Relaxed structures: C2/m HgCdO2(11-1) on R-3m LaCuO2(01-12)

2 cells of HgCdO2(11-1) on 2 of LaCuO2(01-12), with [1-10] along [20-2-1]; the film is strained by +3.4% and −2.6% in the plane and +0.7% along its normal. The learned potential PET-MAD placed the film on the substrate, for up to three pairs of terminations. DFT then relaxed up to 6 Å on each side of the interface, with the rest of the substrate held and the rest of the film rigid, and the same atoms of each slab alone.

The interface (16 Cd, 12 Cu, 16 Hg, 12 La and 56 O atoms), relaxed in r2SCAN+rVV10:
112
Lattice="3.8319 6.0539 0 -3.8319 6.0539 0 0 0 53.76" pbc="T T F"
O 0.004 4.649 7.438
O 0.004 10.703 7.438
La -1.912 5.849 7.922
La 1.919 5.849 7.922
Cu 0.007 2.964 8.014
Cu 0.007 9.018 8.014
O 0.005 1.242 8.518
O 0.005 7.296 8.518
O -1.911 5.857 10.272
O 1.921 5.856 10.272
La 0 1.182 10.916
Cu -1.912 4.185 10.942
Cu 1.92 4.185 10.942
La 0 7.236 10.916
O -1.915 8.562 11.587
O 1.917 8.562 11.587
O 0 1.064 13.35
O 0 7.118 13.35
Cu 0 5.443 14.008
La -1.916 8.47 14.008
La 1.916 8.47 14.008
Cu 0 11.497 14.008
O 0 3.768 14.665
O 0 9.822 14.665
O -1.916 8.33 16.439
O 1.916 8.33 16.439
La 0 3.629 17.097
Cu -1.916 6.656 17.097
Cu 1.916 6.656 17.097
La 0 9.682 17.097
O -1.916 4.981 17.754
O 1.916 4.981 17.754
O 0.001 3.452 19.548
O 0.008 9.594 19.521
La 1.903 4.817 20.22
La -1.894 4.901 20.163
Cu 0.05 7.929 20.154
Cu -0.031 1.798 20.276
O 0.052 6.272 20.814
O -0.02 0.11 20.939
O -1.748 4.713 22.488
O 1.762 4.66 22.693
Cu -1.66 2.994 23.04
La 0.004 6.32 23.195
Cu 1.682 2.988 23.312
La 0.043 11.851 23.301
O 2.159 7.329 23.54
O -2.12 7.327 23.826
O -1.832 4.589 25.409
O 0.101 7.486 25.593
Hg -0.098 3.759 25.924
Hg 1.865 6.74 26.095
Cd -1.998 6.841 26.083
Cd 0.036 9.649 26.094
O 3.617 5.852 26.387
O 1.647 3.042 26.583
O -1.646 6.531 28.29
O 0.3 9.538 28.311
Hg 0.089 5.764 28.837
Cd -1.835 8.799 28.823
Cd 0.104 11.781 28.791
Hg 2.023 8.76 28.872
O -0.088 1.908 29.404
O 1.824 5.003 29.412
O -3.34 5.381 31.001
O -1.424 8.408 31.001
Cd 0.317 1.714 31.649
Hg -1.599 4.74 31.65
Cd 2.233 4.741 31.649
Hg 0.317 7.767 31.65
O 0.142 4.098 32.295
O 2.058 7.125 32.295
O 0.613 1.331 33.853
O 2.529 4.359 33.853
Cd 0.438 3.718 34.501
Hg -1.479 6.744 34.501
Cd 2.353 6.745 34.501
Hg 0.437 9.771 34.501
O -1.653 3.075 35.146
O 0.263 6.102 35.146
O 0.734 3.336 36.704
O 2.65 6.363 36.704
Cd -1.357 2.696 37.352
Hg -3.274 5.721 37.352
Cd 0.558 5.723 37.352
Hg -1.358 8.748 37.352
O -1.533 5.08 37.997
O 0.383 8.107 37.997
O -1.062 2.313 39.555
O 0.854 5.34 39.555
Hg 0.679 1.671 40.203
Cd -1.237 4.7 40.203
Hg 2.595 4.698 40.203
Cd 0.679 7.727 40.203
O -1.412 7.084 40.849
O 0.504 10.111 40.849
O -0.857 4.488 42.452
O 1.059 7.515 42.452
Hg 0.871 3.712 42.977
Hg 2.787 6.739 42.977
Cd -1.041 6.737 43.066
Cd 0.874 9.764 43.066
O -3.154 5.967 43.518
O -1.238 8.994 43.518
O -0.739 6.574 45.392
O 1.177 9.601 45.392
Cd -2.936 5.796 45.763
Cd -1.02 8.822 45.763
Hg -0.916 2.722 45.875
Hg 1 5.749 45.875
O 0.808 1.89 46.319
O 2.724 4.917 46.319

The strained slab of C2/m HgCdO2(11-1) alone (16 Cd, 16 Hg and 32 O atoms), relaxed in r2SCAN+rVV10:
64
Lattice="3.8319 6.0539 0 -3.8319 6.0539 0 0 0 34.56" pbc="T T F"
O -1.768 4.557 6.883
O 0.148 7.584 6.883
Hg -0.047 3.727 7.343
Hg 1.869 6.754 7.343
Cd -1.855 6.708 7.433
Cd 0.061 9.735 7.433
O 1.699 2.904 7.81
O 3.615 5.931 7.81
O -1.639 6.541 9.676
O 0.277 9.568 9.676
Cd -1.832 8.795 10.137
Cd 0.084 11.822 10.137
Hg 0.085 5.767 10.223
Hg 2.001 8.794 10.223
O -0.098 1.959 10.748
O 1.818 4.985 10.748
O -3.372 5.419 12.347
O -1.456 8.446 12.347
Cd 0.285 1.752 12.995
Hg -1.631 4.778 12.996
Cd 2.201 4.779 12.995
Hg 0.285 7.805 12.996
O 0.11 4.136 13.641
O 2.026 7.163 13.641
O 0.581 1.37 15.198
O 2.497 4.397 15.198
Cd 0.406 3.757 15.847
Hg -1.51 6.782 15.847
Cd 2.322 6.784 15.847
Hg 0.406 9.809 15.847
O -1.685 3.114 16.492
O 0.231 6.141 16.492
O 0.702 3.374 18.05
O 2.618 6.401 18.05
Cd -1.389 2.734 18.698
Hg -3.305 5.759 18.698
Cd 0.527 5.761 18.698
Hg -1.39 8.786 18.698
O -1.564 5.118 19.343
O 0.351 8.145 19.343
O -1.093 2.351 20.901
O 0.822 5.378 20.901
Hg 0.647 1.71 21.549
Cd -1.268 4.738 21.549
Hg 2.563 4.737 21.549
Cd 0.647 7.765 21.549
O -1.444 7.122 22.194
O 0.472 10.149 22.194
O -0.889 4.526 23.798
O 1.027 7.553 23.798
Hg 0.839 3.75 24.323
Hg 2.755 6.777 24.323
Cd -1.073 6.775 24.412
Cd 0.842 9.802 24.412
O -3.186 6.005 24.864
O -1.27 9.032 24.864
O -0.771 6.612 26.738
O 1.145 9.639 26.738
Cd -2.968 5.834 27.109
Cd -1.052 8.861 27.109
Hg -0.948 2.76 27.221
Hg 0.968 5.787 27.221
O 0.776 1.928 27.665
O 2.692 4.955 27.665
